Relaxed structures from a DFT study of interstitial O in amorphous In-Ga-Zn oxide (In:Ga:Zn = 5:1:3)

They can include metastable forms and reference structures, such as a clean host or a free molecule. Learned potentials proposed many of the starting structures, and made any amorphous part.

A periodic cell (Ga8In40O97Zn24, charge -2), relaxed in HSE06:
169
Lattice="12.8931 0 0 0 12.8931 0 0 0 12.8931" pbc="T T T"
O 7.57 3.108 0.141
O 4.213 10.059 0.13
O 7.306 10.905 0.163
Zn 9.215 1.972 0.388
O 5.9 7.962 0.383
O 12.652 0.285 0.5
In 1.458 4.748 0.625
O 12.094 8.48 0.566
O 4.274 2.652 0.925
O 12.436 3.013 0.925
O 3.305 5.904 0.905
In 6.213 1.653 1.035
O 9.041 8.49 1.025
In 3.864 7.92 1.152
Zn 0.641 7.666 1.415
O 8.235 0.664 1.471
O 12.73 5.812 1.518
Zn 0.853 11.8 1.522
O 6.217 5.431 1.641
O 9.577 5.574 1.572
Zn 7.169 8.863 1.721
Zn 4.447 11.244 1.672
In 10.818 9.787 1.765
O 5.466 12.845 1.924
In 7.973 4.23 1.973
Ga 12.568 1.492 2.109
Zn 2.88 1.93 2.143
O 9.66 2.889 2.096
In 4.365 4.482 2.072
In 7.506 11.705 2.147
In 11.261 4.303 2.234
O 2.323 3.803 2.308
Ga 9.39 7.179 2.342
O 1.399 0.747 2.519
O 2.072 8.109 2.528
O 6 10.231 2.539
O 2.675 11.165 2.555
O 12.546 10.712 2.659
O 11.2 0.496 2.922
O 6.529 2.826 2.862
O 9.226 10.644 2.887
O 4.698 7.912 3.1
O 7.863 7.762 3.245
O 10.716 8.06 3.272
In 9.245 1.157 3.4
O 12.519 2.925 3.503
In 6.202 6.528 3.552
In 1.44 9.824 3.709
O 3.828 1.482 3.815
Zn 1.172 4.122 3.785
Zn 5.536 0.437 4.022
O 7.713 5.066 3.972
O 7.41 12.843 4.034
O 4.453 5.338 4.068
O 10.99 5.287 4.069
In 2.632 12.608 4.117
In 2.952 7.038 4.212
Zn 9.351 9.228 4.375
In 5.129 9.717 4.367
In 11.637 11.94 4.389
O 1.185 5.883 4.536
In 12.18 6.877 4.515
In 7.028 3.204 4.879
O 0.319 8.606 4.868
O 3.165 9.127 4.946
O 4.526 11.693 4.899
O 9.072 2.614 4.98
O 0.972 11.547 4.955
O 9.738 12.873 5.239
O 7.137 9.953 5.254
O 10.74 10.28 5.324
Zn 12.867 2.399 5.412
Zn 10.321 4.118 5.381
O 1.7 3.296 5.532
Zn 8.233 5.981 5.57
O 6.014 7.425 5.646
In 3.58 2.341 5.74
O 12.228 0.64 5.831
In 8.066 11.767 5.764
O 5.731 1.857 5.864
O 8.817 7.803 6.041
O 2.819 0.443 6.154
O 3.112 6.692 6.349
O 6.779 4.658 6.426
Zn 1.928 5.055 6.513
In 4.994 5.815 6.531
Ga 7.193 8.597 6.49
In 12.14 9.327 6.509
In 10.256 1.412 6.644
O 11.781 7.119 6.6
O 11.519 3.177 6.672
O 9.443 5.084 6.832
Zn 2.822 8.619 6.812
In 0.906 12.593 6.873
O 3.865 3.986 6.964
In 4.199 11.87 7.07
O 6.412 12.091 7.134
In 9.938 7.084 7.717
O 1.101 8.746 7.713
O 4.215 9.777 7.657
O 12.482 11.119 7.682
O 8.985 11.414 7.712
In 6.455 1.241 7.818
O 8.493 1.995 7.762
In 7.988 4.204 8.116
Zn 11.913 4.352 8.132
O 1.126 1.346 8.22
O 0.871 5.254 8.179
O 7.069 9.072 8.225
O 2.276 11.738 8.3
O 10.949 8.893 8.397
In 12.841 7.151 8.527
O 4.553 0.531 8.59
O 10.922 0.93 8.64
O 5.206 5.688 8.616
Ga 4.588 3.947 8.672
In 10.697 11.001 8.789
O 8.363 6.321 8.94
In 7.296 11.096 8.872
O 6.196 3.088 8.951
O 11.162 5.885 9.058
Zn 2.682 0.697 9.205
Ga 12.553 1.578 9.193
In 1.048 10.271 9.184
Ga 4.445 9.6 9.446
O 7.259 0.265 9.653
Zn 7.252 7.739 9.713
In 9.151 1.179 9.801
O 3.286 3.309 9.751
O 12.538 3.349 9.805
O 8.654 3.56 10.074
In 1.539 4.475 10.12
O 2.713 6.293 10.203
O 5.551 10.968 10.207
Zn 4.621 6.315 10.347
O 0.397 8.262 10.31
O 2.81 9.784 10.326
Zn 5.336 0.147 10.434
O 5.296 8.2 10.363
O 12.246 10.833 10.415
O 9.695 11.968 10.457
In 9.621 5.513 10.604
O 12.744 0.923 10.901
O 7.957 9.282 10.922
O 3.028 0.673 11.147
In 6.802 3.424 11.091
Ga 1.644 7.278 11.26
O 10.561 7.387 11.435
O 5.303 4.808 11.505
In 11.723 9.117 11.523
O 7.858 6.313 11.572
O 10.196 1.48 11.722
O 5.663 1.669 11.661
In 3.719 2.601 11.73
In 11.92 2.839 11.822
O 0.615 5.83 11.788
In 11.389 12.438 11.822
In 6.055 9.636 11.938
Zn 8.806 10.869 11.874
Zn 1.363 0.26 11.997
O 1.777 3.376 11.992
O 10.806 4.568 12.018
Zn 8.811 7.902 12.137
Ga 2.611 10.055 12.134
Zn 11.686 6.214 12.635
O 1.421 11.285 12.585
Zn 6.305 6.091 12.692
O 2.173 8.299 12.679
O 10.608 10.672 12.695
